Relaxed point defects in BaGa2As2 (P21/c)

Each is one defect in a periodic cell, named by the atoms that it adds and removes. Nearby atoms may have rearranged, and its site needn't be the most stable one. Unless it was free, the lattice is the bulk crystal's, which may come from another functional.

One Ga vacancy (As24Ba12Ga23, charge +1), relaxed in r2SCAN+rVV10:
59
Lattice="0 -9.8879 0 -10.7439 0 6.8907 -11.684 0 -6.8893" pbc="T T T"
Ba -13.047 -3.983 -5.384
Ga -9.222 -5.101 -5.126
Ba -11.98 -8.898 -4.894
Ga -9.63 -2.11 -4.359
As -14.971 -8.097 -3.76
As -7.353 -8.135 -3.778
As -11.001 -6.039 -3.553
As -15.571 -3.922 -3.266
As -8.058 -3.855 -3.287
As -11.808 -1.882 -3.29
Ga -17.13 -7.791 -2.534
Ga -9.261 -7.378 -2.508
Ba -14.638 -1.088 -1.982
Ba -7.24 -1.031 -1.988
Ga -17.36 -4.834 -1.788
Ga -3.436 -9.787 -1.655
Ga -18.395 -9.741 -1.658
Ga -9.866 -4.601 -1.735
Ba -13.582 -6.015 -1.508
Ba -6.019 -5.888 -1.499
Ga -11.249 -2.638 -1.046
Ga -18.634 -2.878 -0.903
Ga -3.763 -2.881 -0.886
As -12.172 -9.049 -0.337
As -16.534 -6.779 -0.315
As -1.667 -6.754 -0.304
As -20.2 -8.812 -0.188
As -5.261 -8.843 -0.224
As -9.006 -6.557 -0.238
As -10.119 -0.583 -0.108
As -17.189 -1.06 0.193
As -2.285 -1.114 0.22
As -20.796 -3.21 0.31
As -13.294 -3.194 0.319
As -5.949 -3.128 0.34
Ga -18.706 -7.07 0.902
Ga -11.182 -7.065 0.918
Ga -3.834 -7.05 0.918
Ba -16.293 -3.951 1.477
Ba -8.956 -3.702 1.533
Ga -19.047 -0.195 1.634
Ga -4.083 -0.145 1.667
Ga -12.524 -5.147 1.775
Ga -5.144 -5.093 1.786
Ba -15.049 -8.969 1.888
Ba -7.752 -8.843 1.93
Ga -11.526 -0.173 1.903
Ga -5.357 -2.095 2.549
Ga -12.858 -2.167 2.562
As -10.693 -8.095 3.18
As -14.341 -6.077 3.21
As -6.947 -5.984 3.25
As -11.409 -3.907 3.679
As -15.009 -1.827 3.773
As -7.509 -1.783 3.788
Ga -12.881 -7.83 4.379
Ba -10.47 -1.064 5.044
Ga -13.22 -4.85 5.125
Ba -9.423 -5.972 5.394

One Ga vacancy (As24Ba12Ga23, charge -1), relaxed in r2SCAN+rVV10:
59
Lattice="0 -9.8879 0 -10.7439 0 6.8907 -11.684 0 -6.8893" pbc="T T T"
Ba -12.997 -3.848 -5.373
Ga -9.245 -5.058 -5.187
Ba -11.993 -8.958 -4.948
Ga -9.588 -2.035 -4.415
As -11.092 -6.066 -3.792
As -14.947 -8.104 -3.738
As -7.45 -8.089 -3.744
As -15.542 -3.884 -3.273
As -8.053 -3.847 -3.307
As -11.637 -1.882 -3.119
Ga -9.675 -7.915 -2.518
Ga -17.101 -7.76 -2.509
Ga -9.837 -4.916 -2.1
Ba -14.557 -1.123 -1.91
Ba -7.219 -1.033 -1.913
Ga -17.332 -4.773 -1.76
Ga -18.373 -9.722 -1.661
Ga -3.448 -9.738 -1.661
Ga -10.872 -0.087 -1.604
Ba -6.17 -5.959 -1.471
Ba -13.538 -5.945 -1.502
Ga -18.597 -2.817 -0.915
Ga -3.732 -2.85 -0.902
As -9.31 -6.556 -0.356
As -16.548 -6.702 -0.303
As -1.636 -6.713 -0.261
As -12.694 -8.895 -0.224
As -20.188 -8.816 -0.19
As -5.262 -8.811 -0.192
As -2.283 -1.059 0.198
As -17.148 -1.024 0.189
As -13.205 -3.253 0.298
As -5.895 -3.166 0.332
As -20.777 -3.146 0.263
As -9.506 -0.902 0.259
Ga -18.71 -7.043 0.921
Ga -3.807 -7.034 0.939
Ga -11.396 -7.08 0.971
Ba -16.194 -3.894 1.491
Ba -8.987 -3.795 1.481
Ga -11.445 -0.217 1.622
Ga -18.962 -0.127 1.668
Ga -4.076 -0.127 1.687
Ga -12.645 -5.097 1.803
Ga -5.09 -5.079 1.783
Ba -15.173 -8.844 1.946
Ba -7.746 -8.768 1.997
Ga -12.813 -2.14 2.468
Ga -5.35 -2.083 2.537
As -10.75 -8.105 3.152
As -14.41 -6.027 3.343
As -6.899 -5.934 3.288
As -11.396 -3.922 3.677
As -14.969 -1.769 3.769
As -7.501 -1.764 3.771
Ga -12.889 -7.785 4.411
Ba -10.52 -1.047 4.917
Ga -13.192 -4.809 5.169
Ba -9.437 -5.977 5.374

One Ga vacancy (As24Ba12Ga23, charge -3), loosely relaxed in r2SCAN+rVV10:
59
Lattice="0 -9.8879 0 -10.7439 0 6.8907 -11.684 0 -6.8893" pbc="T T T"
Ba -12.936 -3.91 -5.376
Ga -9.229 -5.082 -5.07
Ba -11.907 -8.896 -4.944
Ga -9.499 -2.058 -4.447
As -7.459 -8.097 -3.769
As -14.916 -8.112 -3.744
As -11.074 -6.037 -3.721
As -15.509 -3.907 -3.301
As -8.039 -3.825 -3.306
As -11.603 -1.854 -3.168
Ga -17.094 -7.791 -2.542
Ga -9.671 -7.749 -2.448
Ga -10.34 -4.06 -1.852
Ba -14.503 -1.151 -1.908
Ba -7.266 -1.027 -1.922
Ga -17.294 -4.797 -1.778
Ga -18.372 -9.756 -1.712
Ga -3.45 -9.762 -1.642
Ga -10.808 -0.008 -1.638
Ba -6.295 -5.985 -1.482
Ba -13.441 -5.933 -1.497
Ga -3.737 -2.866 -0.881
Ga -18.578 -2.845 -0.936
As -16.52 -6.735 -0.333
As -1.647 -6.73 -0.28
As -12.673 -8.884 -0.22
As -20.176 -8.811 -0.249
As -5.25 -8.841 -0.176
As -9.118 -6.776 -0.244
As -2.246 -1.082 0.212
As -17.141 -1.028 0.16
As -13.335 -3.263 0.344
As -20.742 -3.184 0.259
As -5.905 -3.169 0.337
As -9.554 -0.974 0.262
Ga -18.704 -7.015 0.897
Ga -3.815 -7.046 0.93
Ga -11.253 -7.093 0.955
Ba -9.119 -3.929 1.303
Ba -16.265 -3.912 1.507
Ga -11.461 -0.227 1.619
Ga -18.965 -0.103 1.628
Ga -4.042 -0.143 1.699
Ga -12.632 -5.146 1.786
Ga -5.098 -5.09 1.766
Ba -15.177 -8.859 1.939
Ba -7.791 -8.786 1.949
Ga -12.836 -2.145 2.479
Ga -5.332 -2.095 2.534
As -10.757 -8.134 3.194
As -14.421 -6.049 3.334
As -6.891 -5.954 3.285
As -11.41 -3.928 3.677
As -7.496 -1.817 3.744
As -14.988 -1.778 3.791
Ga -12.904 -7.815 4.41
Ba -10.49 -1.08 4.917
Ga -13.213 -4.824 5.156
Ba -9.419 -5.969 5.388

One Ga vacancy (As24Ba12Ga23, charge -2, atomic moments summing to 0.5 μB), relaxed in r2SCAN+rVV10:
59
Lattice="0 -9.8879 0 -10.7439 0 6.8907 -11.684 0 -6.8893" pbc="T T T"
Ba -12.96 -3.909 -5.384
Ga -9.246 -5.089 -5.121
Ba -11.927 -8.951 -4.915
Ga -9.492 -2.069 -4.454
As -7.46 -8.098 -3.758
As -14.93 -8.114 -3.743
As -11.089 -6.047 -3.744
As -15.518 -3.894 -3.294
As -8.039 -3.86 -3.324
As -11.523 -1.991 -3.053
Ga -17.098 -7.773 -2.531
Ga -9.682 -7.792 -2.493
Ga -10.213 -4.301 -1.998
Ba -14.517 -1.147 -1.916
Ba -7.239 -1.048 -1.928
Ga -17.304 -4.776 -1.772
Ga -18.384 -9.733 -1.7
Ga -3.443 -9.754 -1.641
Ga -10.808 -0.036 -1.621
Ba -13.487 -5.961 -1.494
Ba -6.27 -5.976 -1.478
Ga -3.722 -2.863 -0.883
Ga -18.587 -2.825 -0.935
As -9.293 -6.567 -0.356
As -16.537 -6.716 -0.32
As -1.627 -6.745 -0.261
As -12.682 -8.915 -0.22
As -20.192 -8.819 -0.224
As -5.261 -8.825 -0.188
As -2.258 -1.074 0.228
As -17.139 -1.015 0.157
As -13.26 -3.27 0.325
As -20.757 -3.177 0.252
As -5.894 -3.173 0.33
As -9.509 -0.918 0.269
Ga -18.711 -7.035 0.904
Ga -3.806 -7.045 0.928
Ga -11.333 -7.095 0.961
Ba -9.057 -3.847 1.398
Ba -16.226 -3.893 1.5
Ga -11.445 -0.231 1.626
Ga -18.958 -0.108 1.635
Ga -4.071 -0.133 1.693
Ga -12.656 -5.144 1.807
Ga -5.084 -5.086 1.768
Ba -15.179 -8.844 1.948
Ba -7.797 -8.717 1.947
Ga -12.811 -2.159 2.478
Ga -5.348 -2.088 2.531
As -10.76 -8.121 3.177
As -6.888 -5.929 3.286
As -14.433 -6.039 3.366
As -11.4 -3.947 3.68
As -7.506 -1.78 3.746
As -14.962 -1.777 3.788
Ga -12.898 -7.801 4.416
Ba -10.512 -1.074 4.917
Ga -13.194 -4.83 5.177
Ba -9.424 -5.98 5.386

One As vacancy (As23Ba12Ga24, charge +1), relaxed in r2SCAN+rVV10:
59
Lattice="0 -9.8879 0 -10.7439 0 6.8907 -11.684 0 -6.8893" pbc="T T T"
Ba -13.034 -3.901 -5.381
Ga -9.24 -5.07 -5.121
Ba -11.933 -8.859 -4.976
Ga -9.562 -2.062 -4.332
As -14.899 -8.139 -3.755
As -7.478 -8.087 -3.753
As -11.062 -5.999 -3.675
As -15.52 -3.921 -3.234
As -8.097 -3.858 -3.227
As -11.738 -1.751 -3.085
Ga -17.059 -7.817 -2.525
Ga -9.619 -7.709 -2.506
Ba -14.725 -1.094 -1.921
Ba -7.187 -1.023 -1.927
Ga -17.322 -4.824 -1.755
Ga -9.905 -4.791 -1.777
Ga -3.428 -9.74 -1.652
Ga -18.344 -9.763 -1.649
Ga -10.874 -9.705 -1.617
Ba -13.553 -6.069 -1.554
Ba -6.152 -5.987 -1.474
Ga -18.609 -2.855 -0.876
Ga -11.199 -2.867 -0.911
Ga -3.669 -2.825 -0.937
As -16.51 -6.768 -0.306
As -9.161 -6.726 -0.264
As -1.599 -6.683 -0.326
As -20.165 -8.801 -0.231
As -5.226 -8.833 -0.163
As -9.787 -1.055 0.221
As -2.218 -1.054 0.192
As -13.372 -3.283 0.258
As -5.82 -3.173 0.314
As -20.791 -3.148 0.336
As -17.177 -1.055 0.258
Ga -11.343 -7.173 0.906
Ga -18.707 -7.032 0.897
Ga -3.752 -7.04 0.918
Ga -11.692 -9.831 1.413
Ba -16.324 -3.959 1.539
Ba -8.771 -3.905 1.509
Ga -4.021 -0.166 1.674
Ga -19.021 -0.121 1.668
Ga -12.62 -5.179 1.753
Ga -5.048 -5.102 1.793
Ba -7.772 -8.865 1.964
Ba -15.185 -8.848 1.983
Ga -12.906 -2.013 2.361
Ga -5.309 -2.117 2.533
As -10.754 -8.14 3.139
As -14.383 -6.017 3.298
As -6.85 -6.02 3.273
As -11.406 -3.813 3.476
As -14.989 -1.755 3.744
As -7.454 -1.813 3.788
Ga -12.885 -7.791 4.393
Ba -10.451 -1.065 4.936
Ga -13.136 -4.753 5.076
Ba -9.409 -5.928 5.352

One As vacancy (As23Ba12Ga24, charge -1), relaxed in r2SCAN+rVV10:
59
Lattice="0 -9.8879 0 -10.7439 0 6.8907 -11.684 0 -6.8893" pbc="T T T"
Ba -12.968 -3.959 -5.342
Ga -9.513 -4.892 -5.108
Ba -11.902 -8.847 -4.937
Ga -9.669 -2.359 -4.592
As -7.592 -8.165 -3.825
As -14.912 -8.116 -3.76
As -11.15 -6.051 -3.494
As -15.513 -3.887 -3.328
As -8.047 -3.892 -3.237
As -11.718 -1.804 -3.109
Ga -17.077 -7.762 -2.494
Ga -9.659 -7.813 -2.474
Ba -7.245 -1.036 -1.963
Ba -14.696 -1.084 -1.926
Ga -9.859 -4.797 -1.761
Ga -17.409 -4.611 -1.769
Ga -18.339 -9.764 -1.675
Ga -3.354 -9.778 -1.688
Ga -10.916 -9.786 -1.647
Ba -13.694 -5.968 -1.459
Ba -6.15 -6.021 -1.545
Ga -11.151 -2.854 -0.894
Ga -3.648 -2.873 -0.928
Ga -18.995 -2.802 -0.761
As -16.652 -6.674 -0.277
As -9.067 -6.735 -0.289
As -1.563 -6.729 -0.313
As -5.169 -8.853 -0.24
As -20.178 -8.768 -0.247
As -12.724 -8.83 -0.172
As -17.179 -1.07 0.193
As -9.7 -1.057 0.235
As -2.142 -1.096 0.178
As -5.822 -3.189 0.256
As -13.311 -3.169 0.351
Ga -11.24 -7.036 0.909
Ga -3.753 -7.05 0.897
Ga -18.837 -6.928 0.953
Ba -16.361 -3.909 1.493
Ba -8.776 -3.906 1.501
Ga -19.105 -0.286 1.547
Ga -3.979 -0.159 1.643
Ga -5.044 -5.102 1.745
Ga -11.506 -0.123 1.691
Ga -12.515 -5.086 1.798
Ba -15.29 -8.846 1.942
Ba -7.673 -8.847 1.942
Ga -5.3 -2.098 2.461
Ga -12.796 -2.073 2.553
As -10.663 -8.074 3.134
As -6.833 -5.99 3.248
As -14.318 -6.025 3.262
As -11.311 -3.852 3.667
As -7.423 -1.787 3.715
As -14.959 -1.794 3.765
Ga -12.827 -7.811 4.356
Ba -10.34 -0.997 4.927
Ga -13.12 -4.822 5.121
Ba -9.309 -5.844 5.386

One As vacancy (As23Ba12Ga24, charge -3), loosely relaxed in r2SCAN+rVV10:
59
Lattice="0 -9.8879 0 -10.7439 0 6.8907 -11.684 0 -6.8893" pbc="T T T"
Ba -12.967 -3.987 -5.427
Ga -9.218 -5.095 -5.122
Ba -11.851 -8.895 -4.723
Ga -9.563 -2.096 -4.409
As -14.951 -8.102 -3.798
As -7.322 -8.118 -3.792
As -11.024 -5.971 -3.663
As -15.517 -3.942 -3.327
As -8.012 -3.848 -3.316
As -11.741 -1.942 -3.29
Ga -17.1 -7.813 -2.56
Ga -9.709 -7.985 -2.305
Ba -14.547 -1.123 -1.973
Ba -7.373 -0.978 -1.957
Ga -17.296 -4.838 -1.816
Ga -9.829 -4.741 -1.808
Ga -18.375 -9.754 -1.677
Ga -3.442 -9.803 -1.694
Ba -6.085 -5.951 -1.584
Ba -13.447 -6.035 -1.519
Ga -11.128 -2.693 -1.032
Ga -11.911 -9.092 -0.87
Ga -18.58 -2.886 -0.941
Ga -3.729 -2.902 -0.908
As -16.478 -6.765 -0.363
As -1.653 -6.8 -0.299
As -8.915 -6.545 -0.28
As -5.261 -8.869 -0.231
As -20.151 -8.826 -0.174
As -9.965 -0.803 0.134
As -20.738 -3.183 0.249
As -17.136 -1.08 0.15
As -2.234 -1.106 0.178
As -13.229 -3.209 0.326
As -5.917 -3.152 0.312
Ga -11.163 -7.129 0.782
Ga -3.835 -7.065 0.881
Ga -18.645 -7.05 0.929
Ba -16.217 -3.946 1.46
Ba -8.986 -3.797 1.482
Ga -11.827 -9.864 1.639
Ga -4.03 -0.154 1.637
Ga -5.133 -5.107 1.735
Ga -18.929 -0.141 1.675
Ga -12.379 -5.16 1.796
Ba -15.117 -8.931 1.887
Ba -7.838 -8.833 1.879
Ga -5.306 -2.101 2.51
Ga -12.794 -2.096 2.572
As -10.699 -8.098 3.166
As -14.288 -6.064 3.188
As -6.91 -6.001 3.253
As -11.339 -3.894 3.772
As -15.041 -1.85 3.774
As -7.459 -1.797 3.752
Ga -12.862 -7.843 4.351
Ba -10.462 -1.006 4.927
Ga -13.177 -4.876 5.116
Ba -9.397 -6.01 5.4

One As vacancy (As23Ba12Ga24, charge -2, atomic moments summing to 0.5 μB), loosely relaxed in r2SCAN+rVV10:
59
Lattice="0 -9.8879 0 -10.7439 0 6.8907 -11.684 0 -6.8893" pbc="T T T"
Ba -12.872 -3.912 -5.364
Ga -9.588 -4.883 -5.245
Ba -11.863 -8.881 -4.927
Ga -9.77 -2.298 -4.695
As -14.902 -8.124 -3.771
As -7.523 -8.101 -3.772
As -11.138 -6.074 -3.508
As -15.48 -3.888 -3.351
As -8.109 -3.872 -3.336
As -11.748 -1.761 -3.059
Ga -17.07 -7.781 -2.496
Ga -9.626 -7.803 -2.466
Ba -7.294 -1.054 -2.01
Ba -14.711 -1.078 -1.913
Ga -9.863 -4.779 -1.805
Ga -17.387 -4.617 -1.778
Ga -18.331 -9.787 -1.658
Ga -3.376 -9.776 -1.693
Ga -10.912 -9.763 -1.627
Ba -6.179 -5.997 -1.552
Ba -13.68 -5.974 -1.478
Ga -3.647 -2.874 -0.925
Ga -11.156 -2.849 -0.89
Ga -19.004 -2.846 -0.725
As -20.163 -8.789 -0.252
As -16.623 -6.694 -0.292
As -9.069 -6.706 -0.276
As -1.569 -6.74 -0.301
As -5.192 -8.855 -0.244
As -12.715 -8.814 -0.147
As -17.185 -1.072 0.224
As -9.696 -1.06 0.248
As -2.155 -1.084 0.169
As -5.826 -3.187 0.252
As -13.316 -3.181 0.36
Ga -3.761 -7.054 0.891
Ga -11.236 -7.027 0.932
Ga -18.83 -6.928 0.971
Ba -16.382 -3.934 1.478
Ba -8.775 -3.908 1.509
Ga -19.1 -0.238 1.609
Ga -3.984 -0.156 1.639
Ga -5.039 -5.103 1.741
Ga -11.506 -0.128 1.704
Ga -12.52 -5.086 1.815
Ba -7.676 -8.861 1.948
Ba -15.304 -8.828 1.936
Ga -5.287 -2.106 2.459
Ga -12.794 -2.081 2.56
As -10.664 -8.093 3.149
As -6.826 -6.004 3.239
As -14.32 -6.018 3.282
As -11.306 -3.857 3.679
As -7.407 -1.816 3.733
As -14.964 -1.801 3.765
Ga -12.835 -7.813 4.367
Ba -10.309 -1.029 4.97
Ga -13.113 -4.829 5.139
Ba -9.285 -5.882 5.402

One interstitial Ba atom (As24Ba13Ga24, charge +2), loosely relaxed in r2SCAN+rVV10:
61
Lattice="0 -9.8879 0 -10.7439 0 6.8907 -11.684 0 -6.8893" pbc="T T T"
Ba -13.097 -3.941 -5.455
Ba -12.024 -8.894 -5.179
Ga -9.299 -5.049 -5.216
Ga -9.773 -1.989 -4.415
As -11.178 -6.13 -3.962
As -14.927 -8.148 -3.808
As -7.51 -8.062 -3.688
As -8.354 -3.783 -3.293
As -12.021 -1.599 -3.304
As -15.486 -3.927 -3.234
Ga -9.737 -7.656 -2.625
Ga -16.824 -7.717 -2.162
Ga -10.364 -4.594 -2.176
Ba -7.188 -1.176 -2.036
Ga -11.055 -9.785 -1.814
Ba -14.871 -1.012 -1.839
Ga -3.431 -9.8 -1.743
Ba -13.53 -5.991 -1.596
Ga -17.227 -4.729 -1.607
Ba -6.228 -5.895 -1.483
Ga -18.192 -9.747 -1.316
Ga -11.727 -2.913 -1.171
Ga -3.737 -2.91 -0.92
Ga -18.58 -2.85 -0.719
As -9.5 -6.095 -0.503
As -1.69 -6.764 -0.382
As -5.275 -8.889 -0.275
As -12.724 -8.836 -0.23
As -20.13 -8.722 -0.243
As -16.389 -6.621 -0.088
As -10.056 -1.567 -0.004
As -2.202 -1.119 0.045
Ba -8.808 -8.799 0.246
As -13.667 -3.223 0.3
As -20.854 -3.143 0.253
As -5.869 -3.188 0.366
As -17.243 -1.115 0.554
Ga -3.839 -7.075 0.873
Ga -18.682 -6.975 0.933
Ga -11.47 -6.914 0.908
Ga -11.657 -0.292 1.575
Ga -3.896 -0.252 1.572
Ba -16.424 -4.003 1.713
Ga -19.158 -0.039 1.747
Ga -12.749 -5.047 1.777
Ba -8.693 -3.891 1.759
Ga -5.081 -5.153 1.862
Ba -15.198 -8.894 1.991
Ga -12.945 -2.167 2.491
Ga -5.217 -2.186 2.544
Ba -6.715 -8.987 2.553
As -10.671 -8.173 2.934
As -14.42 -6.063 3.312
As -6.781 -6.023 3.521
As -11.437 -3.875 3.596
As -15.035 -1.852 3.779
As -7.282 -1.789 3.948
Ga -12.87 -7.842 4.283
Ba -10.378 -1.024 4.832
Ga -13.21 -4.834 5.094
Ba -9.51 -5.97 5.344

One interstitial Ba atom (As24Ba13Ga24, charge +1, atomic moments summing to 0.5 μB), loosely relaxed in r2SCAN+rVV10:
61
Lattice="0 -9.8879 0 -10.7439 0 6.8907 -11.684 0 -6.8893" pbc="T T T"
Ba -13.134 -3.914 -5.467
Ba -12.054 -8.884 -5.188
Ga -9.303 -5.046 -5.238
Ga -9.782 -1.985 -4.418
As -11.212 -6.104 -4.009
As -14.921 -8.149 -3.771
As -7.542 -8.057 -3.68
As -8.349 -3.789 -3.319
As -12.04 -1.587 -3.32
As -15.487 -3.922 -3.209
Ga -9.795 -7.634 -2.669
Ga -16.84 -7.74 -2.192
Ga -10.376 -4.585 -2.219
Ba -7.113 -1.218 -2.076
Ga -11.094 -9.761 -1.825
Ba -14.874 -1.014 -1.818
Ga -3.501 -9.729 -1.712
Ba -13.505 -6.003 -1.567
Ga -17.222 -4.75 -1.591
Ba -6.201 -5.905 -1.488
Ga -18.197 -9.773 -1.3
Ga -11.707 -2.896 -1.195
Ga -3.73 -2.885 -0.924
Ga -18.577 -2.872 -0.694
As -9.53 -6.09 -0.548
As -1.735 -6.771 -0.371
As -12.732 -8.857 -0.187
As -5.356 -8.875 -0.162
As -20.14 -8.73 -0.24
As -16.394 -6.655 -0.099
As -9.998 -1.547 -0.084
Ba -8.659 -8.788 0.045
As -2.266 -1.074 0.076
As -20.866 -3.137 0.248
As -13.604 -3.226 0.316
As -5.865 -3.194 0.372
As -17.242 -1.116 0.578
Ga -3.859 -7.074 0.928
Ga -18.684 -6.979 0.926
Ga -11.403 -6.967 0.934
Ga -11.517 -0.282 1.56
Ga -3.971 -0.224 1.633
Ba -16.39 -4.01 1.691
Ba -8.716 -3.889 1.735
Ga -12.712 -5.088 1.804
Ga -19.168 -0.036 1.757
Ga -5.093 -5.144 1.886
Ba -15.176 -8.875 2.035
Ga -12.87 -2.143 2.485
Ba -6.975 -8.986 2.644
Ga -5.25 -2.18 2.573
As -10.354 -8.243 2.816
As -14.446 -6.025 3.319
As -6.795 -6.003 3.547
As -11.422 -3.891 3.619
As -14.983 -1.864 3.756
As -7.313 -1.847 3.985
Ga -12.828 -7.852 4.242
Ba -10.443 -0.999 4.843
Ga -13.221 -4.838 5.106
Ba -9.556 -5.995 5.347

One interstitial Ga atom (As24Ba12Ga25, charge +1), loosely relaxed in r2SCAN+rVV10:
61
Lattice="0 -9.8879 0 -10.7439 0 6.8907 -11.684 0 -6.8893" pbc="T T T"
Ba -13.055 -3.928 -5.345
Ga -9.323 -5.098 -5.086
Ba -11.925 -8.852 -4.961
Ga -9.595 -2.091 -4.344
As -14.93 -8.08 -3.816
As -7.553 -8.084 -3.735
As -11.129 -6.003 -3.628
As -15.583 -3.859 -3.248
As -8.141 -3.869 -3.225
As -11.763 -1.77 -3.127
Ga -17.093 -7.815 -2.595
Ga -9.691 -7.787 -2.503
Ba -14.768 -0.957 -2.088
Ba -7.165 -1.045 -1.968
Ga -17.418 -4.784 -1.845
Ga -9.933 -4.816 -1.77
Ga -18.364 -9.768 -1.688
Ga -3.413 -9.757 -1.722
Ga -10.968 -9.735 -1.663
Ba -13.643 -6.026 -1.532
Ba -6.193 -5.932 -1.462
Ga -18.714 -2.871 -0.934
Ga -11.173 -2.843 -0.95
Ga -3.651 -2.845 -0.852
As -16.649 -6.706 -0.385
As -5.228 -8.8 -0.266
As -9.122 -6.711 -0.309
As -1.557 -6.747 -0.305
As -20.156 -8.858 -0.203
As -12.742 -8.833 -0.131
As -17.218 -1.139 0.213
As -9.731 -1.072 0.153
As -2.245 -1.032 0.204
As -13.3 -3.318 0.313
As -20.842 -3.187 0.337
As -5.835 -3.16 0.303
Ga -11.248 -7.05 0.917
Ga -18.78 -7.046 0.918
Ga -3.751 -7.025 0.855
Ga -14.432 -1.216 1.082
Ba -16.463 -4.067 1.511
Ba -8.825 -3.907 1.491
Ga -4.081 -0.114 1.61
Ga -19.019 -0.165 1.68
Ga -11.501 -0.17 1.684
Ga -5.029 -5.085 1.757
Ba -7.758 -8.882 1.879
Ga -12.498 -5.163 1.906
Ba -15.391 -8.417 2.015
Ga -5.366 -2.077 2.504
Ga -12.616 -2.22 2.661
As -10.719 -8.132 3.124
As -6.858 -6.044 3.174
As -14.329 -5.878 3.409
As -11.233 -3.952 3.724
As -14.9 -1.856 3.74
As -7.526 -1.777 3.743
Ga -12.865 -7.791 4.38
Ba -10.44 -1.025 5.019
Ga -13.07 -4.772 5.233
Ba -9.296 -5.998 5.386

One interstitial Ga atom (As24Ba12Ga25, charge +3), loosely relaxed in r2SCAN+rVV10:
61
Lattice="0 -9.8879 0 -10.7439 0 6.8907 -11.684 0 -6.8893" pbc="T T T"
Ba -13.083 -3.906 -5.351
Ba -12.005 -8.853 -4.979
Ga -9.281 -5.079 -5.022
Ga -9.573 -2.1 -4.272
As -15.002 -8.144 -3.782
As -7.538 -8.092 -3.69
As -11.123 -5.954 -3.575
As -15.652 -3.999 -3.256
As -8.087 -3.892 -3.183
As -11.757 -1.781 -3.115
Ga -9.738 -7.765 -2.588
Ga -17.132 -7.845 -2.499
Ba -14.8 -1.124 -1.95
Ba -7.037 -1.074 -2.045
Ga -3.324 -9.795 -1.714
Ga -11.011 -9.703 -1.742
Ga -17.453 -4.781 -1.736
Ga -9.904 -4.8 -1.712
Ga -18.415 -9.763 -1.606
Ba -13.726 -6.068 -1.563
Ba -6.179 -6.024 -1.485
Ga -3.431 -2.841 -1.024
Ga -11.152 -2.817 -0.939
Ga -18.68 -2.832 -0.838
As -5.16 -8.886 -0.293
As -16.687 -6.712 -0.323
As -1.588 -6.729 -0.287
As -12.868 -8.995 -0.206
As -20.237 -8.878 -0.172
As -9.249 -6.688 -0.083
As -9.649 -0.92 -0.005
As -13.321 -3.234 0.237
As -5.592 -3.187 0.195
As -2.134 -1.032 0.176
As -17.227 -1.068 0.273
As -20.821 -3.152 0.402
Ga -11.566 -7.198 0.843
Ga -3.786 -7.09 0.875
Ga -18.796 -7.071 0.986
Ba -8.51 -3.479 1.251
Ga -11.419 -0.21 1.528
Ba -16.319 -3.946 1.551
Ga -3.996 -0.198 1.612
Ga -12.67 -5.152 1.715
Ga -5.069 -5.144 1.703
Ga -19.078 -0.158 1.715
Ba -7.511 -9.039 1.911
Ba -15.322 -8.793 1.962
Ga -9.47 -6.237 2.438
Ga -12.736 -2.147 2.351
Ga -5.278 -2.151 2.489
As -10.753 -8.199 3.155
As -6.964 -5.974 3.195
As -14.363 -5.99 3.328
As -11.038 -4.193 3.375
As -14.791 -1.818 3.681
As -7.428 -1.806 3.785
Ga -12.898 -7.769 4.408
Ba -10.428 -1.223 4.927
Ga -12.933 -4.843 5.042
Ba -9.304 -5.938 5.668

One interstitial Ga atom (As24Ba12Ga25, charge -1), loosely relaxed in r2SCAN+rVV10:
61
Lattice="0 -9.8879 0 -10.7439 0 6.8907 -11.684 0 -6.8893" pbc="T T T"
Ba -13.025 -4.004 -5.332
Ga -9.299 -5.104 -5.153
Ba -11.893 -8.868 -4.929
Ga -9.585 -2.096 -4.443
As -7.465 -8.121 -3.832
As -14.924 -8.05 -3.8
As -11.038 -6.019 -3.596
As -8.048 -3.851 -3.374
As -15.621 -3.813 -3.254
As -11.694 -1.818 -3.186
Ga -17.091 -7.811 -2.578
Ga -9.586 -7.848 -2.552
Ba -7.238 -1.025 -1.965
Ba -14.676 -0.927 -2.015
Ga -17.415 -4.839 -1.827
Ga -9.821 -4.768 -1.8
Ga -18.402 -9.777 -1.711
Ga -10.925 -9.767 -1.682
Ga -3.334 -9.872 -1.555
Ba -13.635 -5.851 -1.585
Ba -6.3 -5.9 -1.431
Ga -11.088 -2.769 -0.95
Ga -18.716 -2.926 -0.943
Ga -3.635 -2.929 -0.796
As -9.064 -6.768 -0.352
As -20.207 -8.834 -0.277
As -5.175 -8.803 -0.254
As -1.505 -6.76 -0.256
As -16.615 -6.739 -0.346
As -12.712 -8.715 -0.216
As -17.256 -1.18 0.128
As -13.278 -2.844 0.175
As -9.695 -1.007 0.214
As -20.881 -3.202 0.263
As -5.875 -3.124 0.315
As -2.223 -1.14 0.386
Ga -3.742 -7.002 0.846
Ga -18.774 -7.044 0.859
Ga -11.196 -6.921 0.857
Ga -14.058 -6.545 1.421
Ga -12.452 -4.775 1.504
Ba -16.113 -3.954 1.519
Ba -8.857 -3.94 1.484
Ga -19.032 -0.16 1.596
Ga -11.529 -0.049 1.64
Ga -5.048 -5.058 1.749
Ga -4.084 -0.104 1.668
Ba -7.711 -8.9 1.903
Ba -15.342 -9.241 1.953
Ga -12.809 -2.024 2.534
Ga -5.411 -2.049 2.536
As -10.693 -8.027 3.082
As -6.868 -6.052 3.158
As -11.438 -3.89 3.594
As -14.529 -6.394 3.769
As -7.585 -1.806 3.751
As -14.939 -1.896 3.874
Ga -12.756 -7.961 4.478
Ba -10.564 -1.019 4.968
Ga -13.143 -4.875 5.151
Ba -9.364 -5.95 5.314
